Relaxed structures from a DFT study of an adlayer of atomic P on Ni/Si-terminated NiSi(111)

They can include metastable forms and reference structures, such as a clean host or a free molecule. Learned potentials proposed many of the starting structures, and made any amorphous part.

A slab (Ni42PSi48), relaxed in rev-vdW-DF2 with the first 51 atoms held:
91
Lattice="12.2077 0 0 -3.6401 9.4845 0 0 0 25" pbc="T T F"
Si 10.925 0.632 6
Si 5.643 3.794 6
Si 0.36 6.955 6
Ni 10.224 2.833 6.214
Ni 4.942 5.995 6.214
Ni -0.341 9.156 6.214
Si 5.426 0.475 6.349
Si 0.144 3.637 6.349
Si 7.069 6.798 6.349
Si 1.746 1.488 6.425
Si 8.671 4.65 6.425
Si 3.389 7.811 6.425
Ni 3.874 2.291 6.56
Ni -1.409 5.453 6.56
Ni 5.516 8.614 6.56
Si 8.455 1.331 6.774
Si 3.172 4.492 6.774
Si -2.11 7.654 6.774
Ni 6.365 2.25 7.511
Ni 1.083 5.412 7.511
Ni 8.008 8.573 7.511
Ni -0.119 1.743 7.78
Ni 6.806 4.905 7.78
Ni 1.523 8.066 7.78
Si 9.998 2.662 8.517
Si 4.716 5.824 8.517
Si -0.567 8.985 8.517
Ni 2.372 1.702 8.731
Ni 9.297 4.863 8.731
Ni 4.015 8.025 8.731
Si 6.102 0.357 8.942
Si 4.499 2.505 8.866
Si 0.82 3.518 8.942
Si -0.783 5.667 8.866
Si 7.745 6.68 8.942
Si 6.142 8.828 8.866
Ni 8.229 1.16 9.077
Ni 2.947 4.321 9.077
Ni -2.336 7.483 9.077
Si 0.603 0.2 9.291
Si 7.528 3.361 9.291
Si 2.246 6.522 9.291
Ni 10.721 1.119 10.028
Ni 5.438 4.28 10.028
Ni 0.156 7.441 10.028
Ni 4.236 0.612 10.296
Ni -1.046 3.773 10.296
Ni 5.879 6.934 10.296
Si 2.147 1.531 11.033
Si 9.072 4.692 11.033
Si 3.789 7.854 11.033
Ni 6.731 0.542 11.223
Ni 8.367 6.883 11.214
Ni 1.423 3.729 11.298
Si 8.868 1.343 11.417
Si 5.205 2.367 11.445
Si 3.566 4.512 11.417
Si -1.703 7.648 11.421
Si -0.102 5.53 11.512
Si 6.808 8.687 11.503
Ni 0.38 0.004 11.579
Ni 7.319 3.168 11.574
Ni 2.029 6.341 11.572
Si -0.34 2.209 11.788
Si 6.621 5.396 11.794
Si 1.309 8.552 11.787
Ni 9.766 3.148 12.542
Ni -0.817 9.447 12.535
Ni 4.483 6.308 12.571
Ni 3.314 2.557 12.75
Ni -1.984 5.77 12.891
Ni 4.921 8.962 12.866
Si 6.53 0.321 13.628
Si 8.179 6.618 13.622
Ni 5.716 2.545 13.699
Si 1.332 3.338 13.732
Ni 0.54 5.675 13.747
Ni 7.335 8.854 13.742
Si 7.852 3.229 13.942
Si 2.638 6.715 13.88
Si 0.906 0.018 13.951
Ni -0.495 1.864 13.998
Si 4.232 4.346 13.981
Ni 6.415 5.044 13.986
Si -1.088 7.566 14.044
Ni 1.061 8.287 13.984
Si 9.49 1.268 14.051
Si 4.155 0.983 14.225
Si -1.07 4.065 14.195
Si 5.811 7.237 14.284
P 2.346 4.838 15.264

A slab (Ni42PSi48), relaxed in rev-vdW-DF2 with the first 51 atoms held:
91
Lattice="12.2077 0 0 -3.6401 9.4845 0 0 0 25" pbc="T T F"
Si 10.925 0.632 6
Si 5.643 3.794 6
Si 0.36 6.955 6
Ni 10.224 2.833 6.214
Ni 4.942 5.995 6.214
Ni -0.341 9.156 6.214
Si 5.426 0.475 6.349
Si 0.144 3.637 6.349
Si 7.069 6.798 6.349
Si 1.746 1.488 6.425
Si 8.671 4.65 6.425
Si 3.389 7.811 6.425
Ni 3.874 2.291 6.56
Ni -1.409 5.453 6.56
Ni 5.516 8.614 6.56
Si 8.455 1.331 6.774
Si 3.172 4.492 6.774
Si -2.11 7.654 6.774
Ni 6.365 2.25 7.511
Ni 1.083 5.412 7.511
Ni 8.008 8.573 7.511
Ni -0.119 1.743 7.78
Ni 6.806 4.905 7.78
Ni 1.523 8.066 7.78
Si 9.998 2.662 8.517
Si 4.716 5.824 8.517
Si -0.567 8.985 8.517
Ni 2.372 1.702 8.731
Ni 9.297 4.863 8.731
Ni 4.015 8.025 8.731
Si 6.102 0.357 8.942
Si 4.499 2.505 8.866
Si 0.82 3.518 8.942
Si -0.783 5.667 8.866
Si 7.745 6.68 8.942
Si 6.142 8.828 8.866
Ni 8.229 1.16 9.077
Ni 2.947 4.321 9.077
Ni -2.336 7.483 9.077
Si 0.603 0.2 9.291
Si 7.528 3.361 9.291
Si 2.246 6.522 9.291
Ni 10.721 1.119 10.028
Ni 5.438 4.28 10.028
Ni 0.156 7.441 10.028
Ni 4.236 0.612 10.296
Ni -1.046 3.773 10.296
Ni 5.879 6.934 10.296
Si 2.147 1.531 11.033
Si 9.072 4.692 11.033
Si 3.789 7.854 11.033
Ni 6.724 0.564 11.228
Ni 1.442 3.723 11.239
Ni 8.373 6.874 11.216
Si 8.852 1.318 11.398
Si 3.577 4.514 11.414
Si -1.705 7.673 11.424
Si 5.183 2.371 11.484
Si -0.128 5.528 11.492
Si 6.813 8.688 11.491
Ni 0.38 0.001 11.572
Ni 7.323 3.187 11.602
Ni 2.007 6.331 11.58
Si -0.285 2.219 11.788
Si 6.598 5.394 11.806
Si 1.324 8.552 11.789
Ni 9.82 3.087 12.455
Ni 4.478 6.31 12.539
Ni -0.794 9.475 12.547
Ni 3.309 2.62 12.856
Ni -2.034 5.75 12.873
Ni 4.93 8.94 12.857
Si 6.543 0.257 13.623
Si 1.277 3.437 13.64
Si 8.156 6.758 13.562
Ni 5.73 2.527 13.727
Ni 0.421 5.666 13.716
Ni 7.341 8.882 13.757
Si 0.931 0.064 13.941
Si 2.571 6.351 13.934
Si 9.497 1.255 14.024
Ni -0.516 1.895 13.992
Si 7.89 3.088 13.962
Ni 6.412 5.05 14.004
Si -1.048 7.596 14.026
Ni 1.152 8.179 13.978
Si 4.221 4.409 14.051
Si 4.2 0.906 14.242
Si -1.13 4.083 14.291
Si 5.76 7.257 14.29
P 8.849 4.981 14.916

A slab (Ni42PSi48), relaxed in rev-vdW-DF2 with the first 51 atoms held:
91
Lattice="12.2077 0 0 -3.6401 9.4845 0 0 0 25" pbc="T T F"
Si 10.925 0.632 6
Si 5.643 3.794 6
Si 0.36 6.955 6
Ni 10.224 2.833 6.214
Ni 4.942 5.995 6.214
Ni -0.341 9.156 6.214
Si 5.426 0.475 6.349
Si 0.144 3.637 6.349
Si 7.069 6.798 6.349
Si 1.746 1.488 6.425
Si 8.671 4.65 6.425
Si 3.389 7.811 6.425
Ni 3.874 2.291 6.56
Ni -1.409 5.453 6.56
Ni 5.516 8.614 6.56
Si 8.455 1.331 6.774
Si 3.172 4.492 6.774
Si -2.11 7.654 6.774
Ni 6.365 2.25 7.511
Ni 1.083 5.412 7.511
Ni 8.008 8.573 7.511
Ni -0.119 1.743 7.78
Ni 6.806 4.905 7.78
Ni 1.523 8.066 7.78
Si 9.998 2.662 8.517
Si 4.716 5.824 8.517
Si -0.567 8.985 8.517
Ni 2.372 1.702 8.731
Ni 9.297 4.863 8.731
Ni 4.015 8.025 8.731
Si 6.102 0.357 8.942
Si 4.499 2.505 8.866
Si 0.82 3.518 8.942
Si -0.783 5.667 8.866
Si 7.745 6.68 8.942
Si 6.142 8.828 8.866
Ni 8.229 1.16 9.077
Ni 2.947 4.321 9.077
Ni -2.336 7.483 9.077
Si 0.603 0.2 9.291
Si 7.528 3.361 9.291
Si 2.246 6.522 9.291
Ni 10.721 1.119 10.028
Ni 5.438 4.28 10.028
Ni 0.156 7.441 10.028
Ni 4.236 0.612 10.296
Ni -1.046 3.773 10.296
Ni 5.879 6.934 10.296
Si 2.147 1.531 11.033
Si 9.072 4.692 11.033
Si 3.789 7.854 11.033
Ni 8.377 6.885 11.204
Ni 6.698 0.561 11.277
Ni 1.424 3.726 11.274
Si 8.854 1.328 11.412
Si 5.182 2.389 11.415
Si 3.574 4.547 11.414
Si -1.696 7.69 11.42
Si -0.122 5.542 11.494
Ni 2.018 6.322 11.544
Si 6.811 8.681 11.504
Ni 0.375 0.007 11.568
Ni 7.337 3.176 11.567
Si -0.322 2.211 11.791
Si 6.619 5.399 11.787
Si 1.291 8.532 11.826
Ni 9.788 3.132 12.519
Ni 2.817 0.006 12.583
Ni 3.307 2.635 12.742
Ni 4.414 6.295 12.698
Ni -2.005 5.787 12.853
Ni 4.91 8.919 12.86
Ni 5.829 2.481 13.577
Si 8.203 6.676 13.603
Si 6.513 0.244 13.663
Si 1.166 3.48 13.688
Ni 0.426 5.734 13.733
Ni 7.335 8.884 13.734
Si 0.892 0.115 13.944
Si 7.921 3.221 13.944
Si 2.485 6.68 13.863
Si 9.462 1.245 14.024
Ni -0.557 1.899 13.979
Si 4.404 4.308 14.002
Ni 6.513 5.043 13.983
Si -1.151 7.595 14.037
Ni 0.999 8.351 14.062
Si 4.112 1.108 14.278
Si -1.175 4.111 14.281
Si 5.865 7.244 14.296
P 2.888 3.038 15.125

A slab (Ni42PSi48), relaxed in rev-vdW-DF2 with the first 51 atoms held:
91
Lattice="12.2077 0 0 -3.6401 9.4845 0 0 0 25" pbc="T T F"
Si 10.925 0.632 6
Si 5.643 3.794 6
Si 0.36 6.955 6
Ni 10.224 2.833 6.214
Ni 4.942 5.995 6.214
Ni -0.341 9.156 6.214
Si 5.426 0.475 6.349
Si 0.144 3.637 6.349
Si 7.069 6.798 6.349
Si 1.746 1.488 6.425
Si 8.671 4.65 6.425
Si 3.389 7.811 6.425
Ni 3.874 2.291 6.56
Ni -1.409 5.453 6.56
Ni 5.516 8.614 6.56
Si 8.455 1.331 6.774
Si 3.172 4.492 6.774
Si -2.11 7.654 6.774
Ni 6.365 2.25 7.511
Ni 1.083 5.412 7.511
Ni 8.008 8.573 7.511
Ni -0.119 1.743 7.78
Ni 6.806 4.905 7.78
Ni 1.523 8.066 7.78
Si 9.998 2.662 8.517
Si 4.716 5.824 8.517
Si -0.567 8.985 8.517
Ni 2.372 1.702 8.731
Ni 9.297 4.863 8.731
Ni 4.015 8.025 8.731
Si 6.102 0.357 8.942
Si 4.499 2.505 8.866
Si 0.82 3.518 8.942
Si -0.783 5.667 8.866
Si 7.745 6.68 8.942
Si 6.142 8.828 8.866
Ni 8.229 1.16 9.077
Ni 2.947 4.321 9.077
Ni -2.336 7.483 9.077
Si 0.603 0.2 9.291
Si 7.528 3.361 9.291
Si 2.246 6.522 9.291
Ni 10.721 1.119 10.028
Ni 5.438 4.28 10.028
Ni 0.156 7.441 10.028
Ni 4.236 0.612 10.296
Ni -1.046 3.773 10.296
Ni 5.879 6.934 10.296
Si 2.147 1.531 11.033
Si 9.072 4.692 11.033
Si 3.789 7.854 11.033
Ni 1.437 3.71 11.245
Ni 8.358 6.88 11.23
Ni 6.716 0.566 11.253
Si 8.861 1.34 11.42
Si 3.584 4.493 11.419
Si -1.724 7.632 11.402
Si 5.174 2.375 11.485
Si -0.113 5.523 11.459
Si 6.823 8.689 11.501
Ni 0.399 0.005 11.587
Ni 7.3 3.164 11.595
Ni 2.044 6.314 11.568
Si -0.35 2.226 11.789
Si 6.621 5.391 11.796
Si 1.339 8.541 11.758
Ni 4.511 6.292 12.532
Ni -0.811 9.406 12.475
Ni 9.743 3.138 12.563
Ni 3.281 2.579 12.832
Ni -1.984 5.772 12.894
Ni 4.945 8.927 12.869
Si 1.258 3.357 13.631
Si 6.553 0.295 13.676
Ni 0.505 5.615 13.667
Si 8.226 6.615 13.656
Ni 7.434 8.855 13.732
Ni 5.665 2.463 13.776
Si -0.901 7.474 13.937
Ni 1.281 8.108 13.923
Si 0.976 0.305 13.966
Ni -0.585 1.912 13.986
Si 7.812 3.154 13.964
Si 4.241 4.367 14.011
Ni 6.438 5.004 13.982
Si 2.636 6.248 13.961
Si 9.464 1.224 14.05
Si 4.079 0.833 14.211
Si -1.088 4.098 14.249
Si 5.888 7.225 14.222
P -1.12 9.131 15.587

A slab (Ni42P3Si48), relaxed in rev-vdW-DF2 with the first 51 atoms held:
93
Lattice="12.2077 0 0 -3.6401 9.4845 0 0 0 25" pbc="T T F"
Si 10.925 0.632 6
Si 5.643 3.794 6
Si 0.36 6.955 6
Ni 10.224 2.833 6.214
Ni 4.942 5.995 6.214
Ni -0.341 9.156 6.214
Si 5.426 0.475 6.349
Si 0.144 3.637 6.349
Si 7.069 6.798 6.349
Si 1.746 1.488 6.425
Si 8.671 4.65 6.425
Si 3.389 7.811 6.425
Ni 3.874 2.291 6.56
Ni -1.409 5.453 6.56
Ni 5.516 8.614 6.56
Si 8.455 1.331 6.774
Si 3.172 4.492 6.774
Si -2.11 7.654 6.774
Ni 6.365 2.25 7.511
Ni 1.083 5.412 7.511
Ni 8.008 8.573 7.511
Ni -0.119 1.743 7.78
Ni 6.806 4.905 7.78
Ni 1.523 8.066 7.78
Si 9.998 2.662 8.517
Si 4.716 5.824 8.517
Si -0.567 8.985 8.517
Ni 2.372 1.702 8.731
Ni 9.297 4.863 8.731
Ni 4.015 8.025 8.731
Si 6.102 0.357 8.942
Si 4.499 2.505 8.866
Si 0.82 3.518 8.942
Si -0.783 5.667 8.866
Si 7.745 6.68 8.942
Si 6.142 8.828 8.866
Ni 8.229 1.16 9.077
Ni 2.947 4.321 9.077
Ni -2.336 7.483 9.077
Si 0.603 0.2 9.291
Si 7.528 3.361 9.291
Si 2.246 6.522 9.291
Ni 10.721 1.119 10.028
Ni 5.438 4.28 10.028
Ni 0.156 7.441 10.028
Ni 4.236 0.612 10.296
Ni -1.046 3.773 10.296
Ni 5.879 6.934 10.296
Si 2.147 1.531 11.033
Si 9.072 4.692 11.033
Si 3.789 7.854 11.033
Ni 6.728 0.566 11.226
Ni 1.446 3.727 11.226
Ni 8.371 6.888 11.226
Si 8.852 1.337 11.41
Si 3.57 4.498 11.41
Si -1.713 7.66 11.41
Si 5.159 2.374 11.498
Si -0.124 5.536 11.498
Si 6.801 8.697 11.497
Ni 0.38 0.028 11.611
Ni 7.305 3.19 11.611
Ni 2.022 6.351 11.612
Si -0.301 2.233 11.794
Si 6.624 5.394 11.794
Si 1.342 8.556 11.794
Ni 9.817 3.113 12.461
Ni 4.534 6.274 12.461
Ni -0.749 9.436 12.461
Ni 3.264 2.598 12.894
Ni -2.019 5.759 12.894
Ni 4.906 8.921 12.893
Si 6.491 0.427 13.547
Si 1.209 3.589 13.547
Si 8.133 6.751 13.547
Ni 5.696 2.559 13.781
Ni 0.413 5.721 13.781
Ni 7.338 8.882 13.781
Si 9.532 1.291 14.029
Ni -0.513 1.932 14.015
Si 7.892 3.108 13.961
Si 4.249 4.452 14.029
Ni 6.412 5.093 14.015
Si 2.609 6.269 13.962
Si -1.034 7.613 14.029
Ni 1.128 8.255 14.015
Si -2.674 9.43 13.961
Si 4.096 0.951 14.352
Si -1.187 4.112 14.352
Si 5.738 7.274 14.352
P 1.874 1.862 14.954
P 8.798 5.024 14.954
P 3.518 8.184 14.955

A slab (Ni42P3Si48), relaxed in rev-vdW-DF2 with the first 51 atoms held:
93
Lattice="12.2077 0 0 -3.6401 9.4845 0 0 0 25" pbc="T T F"
Si 10.925 0.632 6
Si 5.643 3.794 6
Si 0.36 6.955 6
Ni 10.224 2.833 6.214
Ni 4.942 5.995 6.214
Ni -0.341 9.156 6.214
Si 5.426 0.475 6.349
Si 0.144 3.637 6.349
Si 7.069 6.798 6.349
Si 1.746 1.488 6.425
Si 8.671 4.65 6.425
Si 3.389 7.811 6.425
Ni 3.874 2.291 6.56
Ni -1.409 5.453 6.56
Ni 5.516 8.614 6.56
Si 8.455 1.331 6.774
Si 3.172 4.492 6.774
Si -2.11 7.654 6.774
Ni 6.365 2.25 7.511
Ni 1.083 5.412 7.511
Ni 8.008 8.573 7.511
Ni -0.119 1.743 7.78
Ni 6.806 4.905 7.78
Ni 1.523 8.066 7.78
Si 9.998 2.662 8.517
Si 4.716 5.824 8.517
Si -0.567 8.985 8.517
Ni 2.372 1.702 8.731
Ni 9.297 4.863 8.731
Ni 4.015 8.025 8.731
Si 6.102 0.357 8.942
Si 4.499 2.505 8.866
Si 0.82 3.518 8.942
Si -0.783 5.667 8.866
Si 7.745 6.68 8.942
Si 6.142 8.828 8.866
Ni 8.229 1.16 9.077
Ni 2.947 4.321 9.077
Ni -2.336 7.483 9.077
Si 0.603 0.2 9.291
Si 7.528 3.361 9.291
Si 2.246 6.522 9.291
Ni 10.721 1.119 10.028
Ni 5.438 4.28 10.028
Ni 0.156 7.441 10.028
Ni 4.236 0.612 10.296
Ni -1.046 3.773 10.296
Ni 5.879 6.934 10.296
Si 2.147 1.531 11.033
Si 9.072 4.692 11.033
Si 3.789 7.854 11.033
Ni 6.711 0.556 11.281
Ni 1.429 3.718 11.281
Ni 8.354 6.88 11.281
Si 8.852 1.342 11.418
Si 3.569 4.503 11.418
Si -1.713 7.665 11.419
Si 5.21 2.367 11.485
Si -0.072 5.528 11.485
Si 6.853 8.69 11.485
Ni 0.394 0.025 11.585
Ni 7.319 3.186 11.585
Ni 2.036 6.348 11.585
Si -0.352 2.228 11.785
Si 6.573 5.389 11.785
Si 1.291 8.551 11.785
Ni 9.744 3.145 12.571
Ni 4.461 6.306 12.571
Ni -0.821 9.468 12.571
Ni 3.322 2.567 12.771
Ni -1.96 5.728 12.771
Ni 4.965 8.89 12.771
Si 6.562 0.237 13.703
Si 1.279 3.398 13.703
Si 8.205 6.559 13.703
Ni 5.781 2.555 13.771
Ni 0.498 5.716 13.772
Ni 7.423 8.878 13.771
Si 0.984 0.384 13.912
Si 7.909 3.545 13.912
Si 2.626 6.707 13.912
Si 9.504 1.182 13.989
Ni -0.576 1.989 14.006
Si 4.221 4.344 13.989
Ni 6.349 5.15 14.005
Si -1.061 7.505 13.989
Ni 1.067 8.312 14.006
Si 4.108 0.994 14.279
Si -1.174 4.156 14.279
Si 5.751 7.317 14.279
P 7.611 1.658 15.266
P 2.328 4.819 15.266
P -2.955 7.981 15.266

A slab (Ni42P3Si48), relaxed in rev-vdW-DF2 with the first 51 atoms held:
93
Lattice="12.2077 0 0 -3.6401 9.4845 0 0 0 25" pbc="T T F"
Si 10.925 0.632 6
Si 5.643 3.794 6
Si 0.36 6.955 6
Ni 10.224 2.833 6.214
Ni 4.942 5.995 6.214
Ni -0.341 9.156 6.214
Si 5.426 0.475 6.349
Si 0.144 3.637 6.349
Si 7.069 6.798 6.349
Si 1.746 1.488 6.425
Si 8.671 4.65 6.425
Si 3.389 7.811 6.425
Ni 3.874 2.291 6.56
Ni -1.409 5.453 6.56
Ni 5.516 8.614 6.56
Si 8.455 1.331 6.774
Si 3.172 4.492 6.774
Si -2.11 7.654 6.774
Ni 6.365 2.25 7.511
Ni 1.083 5.412 7.511
Ni 8.008 8.573 7.511
Ni -0.119 1.743 7.78
Ni 6.806 4.905 7.78
Ni 1.523 8.066 7.78
Si 9.998 2.662 8.517
Si 4.716 5.824 8.517
Si -0.567 8.985 8.517
Ni 2.372 1.702 8.731
Ni 9.297 4.863 8.731
Ni 4.015 8.025 8.731
Si 6.102 0.357 8.942
Si 4.499 2.505 8.866
Si 0.82 3.518 8.942
Si -0.783 5.667 8.866
Si 7.745 6.68 8.942
Si 6.142 8.828 8.866
Ni 8.229 1.16 9.077
Ni 2.947 4.321 9.077
Ni -2.336 7.483 9.077
Si 0.603 0.2 9.291
Si 7.528 3.361 9.291
Si 2.246 6.522 9.291
Ni 10.721 1.119 10.028
Ni 5.438 4.28 10.028
Ni 0.156 7.441 10.028
Ni 4.236 0.612 10.296
Ni -1.046 3.773 10.296
Ni 5.879 6.934 10.296
Si 2.147 1.531 11.033
Si 9.072 4.692 11.033
Si 3.789 7.854 11.033
Ni 8.37 6.883 11.21
Ni 6.728 0.556 11.251
Ni 1.436 3.732 11.272
Si 8.86 1.333 11.407
Si 3.567 4.528 11.428
Si -1.713 7.641 11.416
Si 5.183 2.372 11.469
Si -0.119 5.527 11.535
Si 6.813 8.693 11.497
Ni 0.388 0.019 11.595
Ni 7.314 3.187 11.614
Ni 2.014 6.343 11.583
Si -0.312 2.22 11.801
Si 6.61 5.4 11.794
Si 1.328 8.555 11.767
Ni 9.814 3.111 12.462
Ni -0.767 9.423 12.453
Ni 4.496 6.325 12.552
Ni 3.287 2.552 12.82
Ni -2.026 5.751 12.906
Ni 4.945 8.956 12.88
Si 8.097 6.74 13.537
Si 6.533 0.284 13.635
Si 1.29 3.581 13.614
Ni 5.712 2.518 13.735
Ni 0.496 5.723 13.823
Ni 7.333 8.886 13.781
Si 2.685 6.826 13.865
Si -2.689 9.396 13.948
Ni -0.512 1.944 14.033
Si 7.889 3.083 13.972
Si 4.244 4.368 13.989
Ni 6.413 5.055 13.999
Si -1.062 7.598 14.033
Ni 1.055 8.324 13.964
Si 9.518 1.273 14.067
Si 4.124 0.98 14.305
Si -1.188 4.111 14.328
Si 5.741 7.262 14.362
P 1.909 1.776 14.924
P 8.802 5.01 14.94
P 2.443 5.071 15.292

A slab (Ni42P3Si48), relaxed in rev-vdW-DF2 with the first 51 atoms held:
93
Lattice="12.2077 0 0 -3.6401 9.4845 0 0 0 25" pbc="T T F"
Si 10.925 0.632 6
Si 5.643 3.794 6
Si 0.36 6.955 6
Ni 10.224 2.833 6.214
Ni 4.942 5.995 6.214
Ni -0.341 9.156 6.214
Si 5.426 0.475 6.349
Si 0.144 3.637 6.349
Si 7.069 6.798 6.349
Si 1.746 1.488 6.425
Si 8.671 4.65 6.425
Si 3.389 7.811 6.425
Ni 3.874 2.291 6.56
Ni -1.409 5.453 6.56
Ni 5.516 8.614 6.56
Si 8.455 1.331 6.774
Si 3.172 4.492 6.774
Si -2.11 7.654 6.774
Ni 6.365 2.25 7.511
Ni 1.083 5.412 7.511
Ni 8.008 8.573 7.511
Ni -0.119 1.743 7.78
Ni 6.806 4.905 7.78
Ni 1.523 8.066 7.78
Si 9.998 2.662 8.517
Si 4.716 5.824 8.517
Si -0.567 8.985 8.517
Ni 2.372 1.702 8.731
Ni 9.297 4.863 8.731
Ni 4.015 8.025 8.731
Si 6.102 0.357 8.942
Si 4.499 2.505 8.866
Si 0.82 3.518 8.942
Si -0.783 5.667 8.866
Si 7.745 6.68 8.942
Si 6.142 8.828 8.866
Ni 8.229 1.16 9.077
Ni 2.947 4.321 9.077
Ni -2.336 7.483 9.077
Si 0.603 0.2 9.291
Si 7.528 3.361 9.291
Si 2.246 6.522 9.291
Ni 10.721 1.119 10.028
Ni 5.438 4.28 10.028
Ni 0.156 7.441 10.028
Ni 4.236 0.612 10.296
Ni -1.046 3.773 10.296
Ni 5.879 6.934 10.296
Si 2.147 1.531 11.033
Si 9.072 4.692 11.033
Si 3.789 7.854 11.033
Ni 6.723 0.565 11.223
Ni 1.455 3.712 11.208
Ni 8.344 6.897 11.312
Si 8.859 1.339 11.435
Si 3.571 4.5 11.409
Si -0.073 5.538 11.443
Si -1.728 7.657 11.39
Si 5.145 2.373 11.51
Si 6.799 8.691 11.528
Ni 0.369 0.039 11.592
Ni 7.292 3.171 11.585
Ni 2.042 6.357 11.605
Si -0.347 2.245 11.808
Si 6.606 5.371 11.784
Si 1.35 8.563 11.806
Ni 9.754 3.152 12.538
Ni 4.536 6.277 12.463
Ni -0.782 9.415 12.504
Ni -1.954 5.74 12.751
Ni 3.232 2.62 12.899
Ni 4.904 8.913 12.913
Si 1.159 3.635 13.519
Si 6.494 0.451 13.568
Ni 0.417 5.763 13.745
Si 8.238 6.466 13.713
Si 0.963 0.22 13.845
Ni 5.675 2.577 13.776
Ni 7.401 8.84 13.779
Ni -0.554 2.002 14.023
Si 7.85 3.235 13.96
Si 4.235 4.475 14.021
Ni 6.424 5.073 14.012
Si 2.598 6.28 13.972
Si -1.067 7.53 14.019
Ni 1.085 8.284 14.026
Si 9.51 1.29 14.058
Si -1.218 4.19 14.316
Si 5.762 7.247 14.318
Si 4.069 0.983 14.359
P 1.888 1.983 14.993
P 3.536 8.18 14.951
P -3.023 7.9 15.29

A slab (Ni42P6Si48), relaxed in rev-vdW-DF2 with the first 51 atoms held:
96
Lattice="12.2077 0 0 -3.6401 9.4845 0 0 0 25" pbc="T T F"
Si 10.925 0.632 6
Si 5.643 3.794 6
Si 0.36 6.955 6
Ni 10.224 2.833 6.214
Ni 4.942 5.995 6.214
Ni -0.341 9.156 6.214
Si 5.426 0.475 6.349
Si 0.144 3.637 6.349
Si 7.069 6.798 6.349
Si 1.746 1.488 6.425
Si 8.671 4.65 6.425
Si 3.389 7.811 6.425
Ni 3.874 2.291 6.56
Ni -1.409 5.453 6.56
Ni 5.516 8.614 6.56
Si 8.455 1.331 6.774
Si 3.172 4.492 6.774
Si -2.11 7.654 6.774
Ni 6.365 2.25 7.511
Ni 1.083 5.412 7.511
Ni 8.008 8.573 7.511
Ni -0.119 1.743 7.78
Ni 6.806 4.905 7.78
Ni 1.523 8.066 7.78
Si 9.998 2.662 8.517
Si 4.716 5.824 8.517
Si -0.567 8.985 8.517
Ni 2.372 1.702 8.731
Ni 9.297 4.863 8.731
Ni 4.015 8.025 8.731
Si 6.102 0.357 8.942
Si 4.499 2.505 8.866
Si 0.82 3.518 8.942
Si -0.783 5.667 8.866
Si 7.745 6.68 8.942
Si 6.142 8.828 8.866
Ni 8.229 1.16 9.077
Ni 2.947 4.321 9.077
Ni -2.336 7.483 9.077
Si 0.603 0.2 9.291
Si 7.528 3.361 9.291
Si 2.246 6.522 9.291
Ni 10.721 1.119 10.028
Ni 5.438 4.28 10.028
Ni 0.156 7.441 10.028
Ni 4.236 0.612 10.296
Ni -1.046 3.773 10.296
Ni 5.879 6.934 10.296
Si 2.147 1.531 11.033
Si 9.072 4.692 11.033
Si 3.789 7.854 11.033
Ni 1.452 3.727 11.207
Ni 6.692 0.567 11.332
Ni 8.37 6.891 11.263
Si 8.84 1.316 11.399
Si 3.573 4.523 11.426
Si -1.723 7.673 11.397
Si 5.147 2.375 11.497
Si -0.114 5.538 11.467
Si 6.855 8.707 11.452
Ni 0.389 0.056 11.611
Ni 7.3 3.181 11.57
Ni 2.022 6.344 11.592
Si -0.3 2.268 11.807
Si 6.582 5.397 11.813
Si 1.303 8.544 11.787
Ni 9.772 3.075 12.491
Ni -0.789 9.44 12.508
Ni 4.453 6.308 12.566
Ni -2.016 5.739 12.816
Ni 4.966 8.891 12.762
Ni 3.272 2.622 12.909
Si 1.208 3.703 13.523
Si 8.182 6.763 13.599
Si 6.569 0.118 13.72
Ni 5.771 2.483 13.731
Ni 0.406 5.806 13.739
Si 7.886 3.298 13.818
Ni 7.407 8.927 13.789
Si 1 0.351 13.875
Si 9.514 1.196 14.03
Ni -0.587 2.067 14.024
Si 4.362 4.377 14.035
Si 2.552 6.61 14.016
Si -1.101 7.573 14.012
Ni 1.043 8.314 14.025
Ni 6.458 5.177 14.075
Si 5.694 7.39 14.28
Si 4.073 0.991 14.358
Si -1.171 4.222 14.352
P 1.932 2.094 15.019
P 8.844 4.993 14.959
P 7.53 1.539 15.296
P -2.957 8.116 15.314
P 3.372 5.414 15.809
P 5.526 6.077 16.077
